Relaxed point defects in LaIr2Ge2 (P4/nmm)

Each is one defect in a periodic cell, named by the atoms that it adds and removes. Nearby atoms may have rearranged, and its site needn't be the most stable one. Unless it was free, the lattice is the bulk crystal's, which may come from another functional.

One interstitial He atom (Ge8HeIr8La4), relaxed in r2SCAN with the lattice free:
21
Lattice="-4.2864 -4.3253 0 0 8.6507 0 0 21.6267 -10.2247" pbc="T T T"
Ir -3.223 24.827 -10.221
Ge -1.092 20.502 -8.982
Ge -1.068 24.827 -8.982
La -3.223 14.03 -7.71
La -3.223 18.323 -7.71
Ir -1.055 16.176 -6.499
Ir -1.106 20.502 -6.499
Ge -3.223 16.176 -5.261
Ge -3.223 11.851 -5.178
Ge -1.08 14.014 -5.224
Ge -1.08 18.339 -5.224
Ir -3.223 5.426 -3.941
Ir -3.223 9.626 -3.941
La -1.169 7.526 -2.732
La -0.992 11.851 -2.732
He -3.223 3.2 -2.489
Ge -3.223 1.001 -1.385
Ge -3.223 5.399 -1.385
Ir -3.223 -1.125 -0.081
Ir -1.08 1.038 -0.084
Ir -1.08 5.363 -0.084
